Relaxed structures from a DFT study of interstitial F in amorphous In-Zn oxide (In:Zn = 1:1)

They can include metastable forms and reference structures, such as a clean host or a free molecule. Learned potentials proposed many of the starting structures, and made any amorphous part.

A periodic cell (FIn36O90Zn36, charge -1), relaxed in r2SCAN:
163
Lattice="12.8149 0 0 0 12.8149 0 0 0 12.8149" pbc="T T T"
O 7.991 9.479 0.062
O 11.203 11.864 0.297
O 1.176 11.493 0.382
In 5.222 12.616 0.591
O 3.119 9.284 0.663
In 9.704 10.425 0.684
O 6.457 1.504 0.753
Zn 4.995 9.006 0.949
O 8.699 3.476 1.243
Zn 11.738 1.931 1.321
Zn 7.603 5.068 1.272
In 4.631 5.523 1.304
O 0.684 6.341 1.328
O 11.515 3.864 1.446
O 5.652 10.779 1.373
O 3.859 3.474 1.465
O 8.305 6.848 1.494
In 10.431 7.088 1.532
Zn 12.656 12.272 1.541
In 8.367 0.927 1.663
O 5.585 7.417 1.808
O 10.768 9.047 1.876
Zn 2.183 10.431 1.87
In 2.326 1.993 2.116
O 8.727 11.727 2.091
O 4.126 0.839 2.31
O 0.39 1.161 2.314
O 10.218 1.438 2.525
In 5.548 2.514 2.457
O 6.168 4.582 2.485
Zn 7.019 10.971 2.712
In 12.703 4.915 2.811
Zn 1.63 7.251 2.773
Zn 7.289 7.801 2.874
In 9.867 3.56 2.982
O 3.388 6.212 2.977
O 1.113 9.069 3.014
O 10.701 5.852 3.131
O 12.05 11.458 3.123
O 1.504 3.526 3.262
Zn 12.011 9.515 3.337
O 7.221 1.57 3.379
O 2.492 11.511 3.475
Zn 4.644 7.526 3.627
Zn 10.459 12.571 3.642
O 7.56 9.458 3.799
Zn 4.086 12.549 4.017
Zn 0.037 2.062 4.211
O 11.594 3.509 4.224
O 4.218 9.236 4.2
O 0.896 6.008 4.266
O 5.96 11.812 4.293
O 8.494 4.438 4.376
In 2.79 4.729 4.373
O 4.644 3.602 4.506
In 6.38 4.875 4.512
O 6.374 6.969 4.465
Zn 2.357 9.603 4.511
In 0.681 12.137 4.53
Zn 9.695 6.138 4.716
O 1.645 1.177 4.823
O 11.757 0.524 5.001
O 11.142 9.771 5.064
O 9.133 12.221 5.088
In 7.284 0.452 5.174
In 9.123 9.889 5.246
In 5.737 9.958 5.386
O 9.123 7.681 5.694
F 2.152 7.918 5.743
O 4.285 0.823 5.771
O 1.142 10.53 5.797
Zn 5.026 2.606 6.133
Zn 11.328 3.726 6.111
O 7.056 2.314 6.227
O 2.813 5.446 6.332
O 10.096 5.216 6.434
In 0.749 6.227 6.373
Zn 2.425 1.085 6.523
In 8.465 3.851 6.518
In 7.148 7.375 6.492
Zn 12.367 9.55 6.549
O 6.685 5.201 6.574
O 7.484 9.748 6.579
In 10.6 0.273 6.71
O 12.167 7.63 6.86
O 4.481 10.722 6.907
O 10.12 2.364 7.001
O 0.013 4.295 7.113
O 5.286 8.101 7.072
Zn 3.539 7.224 7.172
Zn 2.504 10.626 7.182
Zn 4.932 12.518 7.241
O 6.922 12.705 7.252
In 10.301 7.018 7.546
O 9.867 11.361 7.629
O 12.373 0.655 7.829
Zn 0.22 2.442 7.856
O 2.176 2.752 7.888
Zn 7.91 11.207 7.915
O 2.399 12.48 7.874
O 5.074 3.026 8.044
Zn 2.518 4.721 8.187
Zn 5.542 4.957 8.161
O 2.742 8.919 8.153
O 8.191 6.906 8.255
Zn 4.697 9.415 8.391
O 12.68 10.15 8.43
In 6.878 1.796 8.461
O 8.242 3.694 8.604
O 1.115 6.219 8.632
O 3.948 5.974 8.746
O 4.987 0.523 9.024
O 10.258 8.581 9.005
Zn 12.422 5.064 9.142
In 0.673 12.169 9.058
In 3.445 1.857 9.25
In 9.978 2.607 9.232
O 8.775 0.899 9.31
In 1.14 8.354 9.331
In 10.714 10.558 9.325
O 10.667 5.878 9.422
Zn 8.295 8.447 9.389
O 12.016 3.068 9.503
O 7.881 10.266 9.642
In 8.388 5.434 9.856
O 6.215 5.441 9.981
O 4.788 10.153 10.172
O 1.642 0.944 10.316
Zn 4.865 12.12 10.399
O 11.724 12.103 10.415
O 1.409 10.554 10.541
O 6.66 2.205 10.614
O 3.697 3.334 10.655
In 4.505 6.663 10.719
Zn 7.785 0.377 10.87
Zn 5.558 3.817 10.864
In 10.771 7.569 10.87
O 2.715 7.82 10.909
O 8.575 7.226 10.986
In 0.591 2.573 11.123
O 9.388 3.835 11.077
O 0.053 7.865 11.077
In 6.686 10.009 11.349
O 0.332 4.664 11.424
O 10.712 9.667 11.53
In 3.11 9.86 11.509
O 6.455 12.075 11.603
Zn 10.72 0.402 11.742
In 12.552 10.61 11.844
O 5.736 8.095 11.861
O 3.74 12.083 12.007
Zn 2.048 0.153 12.136
In 1.336 6.487 12.148
O 11.671 2.071 12.184
In 7.812 2.876 12.237
In 11.112 4.281 12.233
O 8.944 0.96 12.357
O 3.417 5.622 12.37
Zn 3.212 3.531 12.456
O 10.802 6.294 12.537
O 6.369 4.531 12.599
Zn 7.554 7.562 12.601
O 1.909 2.037 12.809

A periodic cell (FIn36O90Zn36, charge -1), relaxed in HSE06:
163
Lattice="12.8149 0 0 0 12.8149 0 0 0 12.8149" pbc="T T T"
O 8.022 9.492 0.001
O 11.186 11.864 0.301
O 1.158 11.521 0.388
O 3.118 9.311 0.649
In 5.231 12.605 0.586
In 9.696 10.431 0.692
O 6.453 1.479 0.757
Zn 4.987 9.008 0.944
Zn 11.716 1.956 1.323
O 8.67 3.443 1.284
Zn 7.579 5.047 1.272
O 0.73 6.301 1.325
O 11.496 3.886 1.437
In 4.579 5.536 1.36
O 5.663 10.78 1.363
O 3.859 3.483 1.47
O 8.284 6.836 1.47
In 10.393 7.085 1.524
Zn 12.64 12.284 1.556
In 8.358 0.941 1.676
O 5.548 7.414 1.818
O 10.743 9.038 1.863
Zn 2.162 10.438 1.861
In 2.32 2.008 2.103
O 8.705 11.739 2.067
O 4.109 0.858 2.308
O 0.383 1.184 2.297
In 5.549 2.507 2.428
O 10.207 1.442 2.536
O 6.137 4.579 2.482
Zn 7.012 10.976 2.722
In 12.701 4.906 2.804
Zn 1.606 7.24 2.789
Zn 7.265 7.785 2.86
In 9.867 3.563 2.982
O 3.379 6.217 3.023
O 1.103 9.066 3.004
O 10.7 5.866 3.118
O 12.052 11.471 3.14
O 1.513 3.526 3.265
Zn 11.992 9.524 3.324
O 7.185 1.551 3.383
O 2.484 11.51 3.478
Zn 4.649 7.528 3.66
Zn 10.46 12.592 3.673
O 7.58 9.444 3.758
Zn 4.078 12.568 4.016
Zn 0.031 2.045 4.198
O 11.592 3.506 4.208
O 4.224 9.236 4.232
O 0.879 5.989 4.265
O 5.957 11.811 4.311
O 8.491 4.423 4.375
In 2.784 4.72 4.385
O 4.645 3.629 4.533
In 6.385 4.863 4.507
O 6.38 6.947 4.463
Zn 2.351 9.608 4.493
In 0.68 12.13 4.546
Zn 9.698 6.125 4.715
O 1.626 1.158 4.843
O 11.758 0.516 5.028
O 11.117 9.759 5.057
O 9.126 12.222 5.104
In 7.287 0.447 5.183
In 9.107 9.859 5.199
In 5.722 9.978 5.409
O 9.105 7.668 5.686
F 2.136 7.92 5.743
O 4.278 0.831 5.785
O 1.138 10.523 5.788
Zn 5.047 2.601 6.136
Zn 11.315 3.728 6.099
O 7.078 2.306 6.235
O 2.798 5.456 6.325
O 10.084 5.211 6.433
In 0.741 6.221 6.361
Zn 2.424 1.075 6.537
In 8.46 3.856 6.525
In 7.144 7.365 6.485
Zn 12.372 9.521 6.53
O 7.488 9.758 6.534
O 6.69 5.196 6.564
In 10.609 0.282 6.735
O 12.14 7.601 6.824
O 4.475 10.726 6.925
O 10.123 2.366 7.008
O 0.008 4.287 7.095
O 5.299 8.1 7.075
Zn 3.544 7.226 7.178
Zn 2.487 10.609 7.194
Zn 4.927 12.524 7.254
O 6.918 12.711 7.261
In 10.286 7.02 7.535
O 9.882 11.399 7.684
O 12.378 0.661 7.847
Zn 0.229 2.449 7.879
O 2.19 2.753 7.901
Zn 7.925 11.199 7.895
O 2.378 12.457 7.875
O 5.103 3.024 8.054
Zn 2.521 4.736 8.174
Zn 5.558 4.958 8.172
O 8.196 6.901 8.24
O 2.744 8.903 8.165
Zn 4.697 9.419 8.398
O 12.715 10.139 8.421
In 6.893 1.791 8.464
O 8.257 3.71 8.607
O 1.113 6.216 8.602
O 3.958 5.974 8.756
O 4.965 0.531 9.037
O 10.263 8.587 8.995
Zn 12.404 5.069 9.087
In 0.681 12.182 9.065
In 9.98 2.624 9.227
O 8.784 0.929 9.322
In 3.469 1.896 9.26
In 1.166 8.32 9.341
In 10.784 10.539 9.306
O 10.668 5.892 9.403
Zn 8.309 8.438 9.388
O 12.011 3.084 9.513
O 7.764 10.217 9.591
In 8.397 5.441 9.848
O 6.226 5.457 9.99
O 4.756 10.151 10.19
O 1.648 0.965 10.316
Zn 4.851 12.116 10.406
O 11.738 12.108 10.413
O 6.698 2.205 10.61
O 1.398 10.552 10.564
O 3.734 3.341 10.67
In 4.514 6.656 10.729
Zn 7.775 0.4 10.884
Zn 5.597 3.812 10.869
In 10.79 7.569 10.856
O 2.726 7.803 10.923
O 8.605 7.213 10.973
O 0.07 7.778 11.032
In 0.582 2.563 11.129
O 9.423 3.855 11.079
In 6.669 10.015 11.337
O 0.362 4.637 11.457
O 10.77 9.66 11.506
In 3.096 9.852 11.502
O 6.451 12.068 11.592
Zn 10.718 0.411 11.748
O 5.744 8.1 11.853
In 12.55 10.662 11.851
O 3.743 12.099 12.023
Zn 2.061 0.169 12.138
In 1.345 6.467 12.15
O 11.672 2.077 12.185
In 7.862 2.883 12.228
In 11.146 4.308 12.22
O 8.943 0.972 12.37
O 3.446 5.631 12.389
Zn 3.214 3.544 12.457
O 10.823 6.313 12.54
O 6.438 4.486 12.573
Zn 7.57 7.575 12.571
O 1.912 2.051 12.808
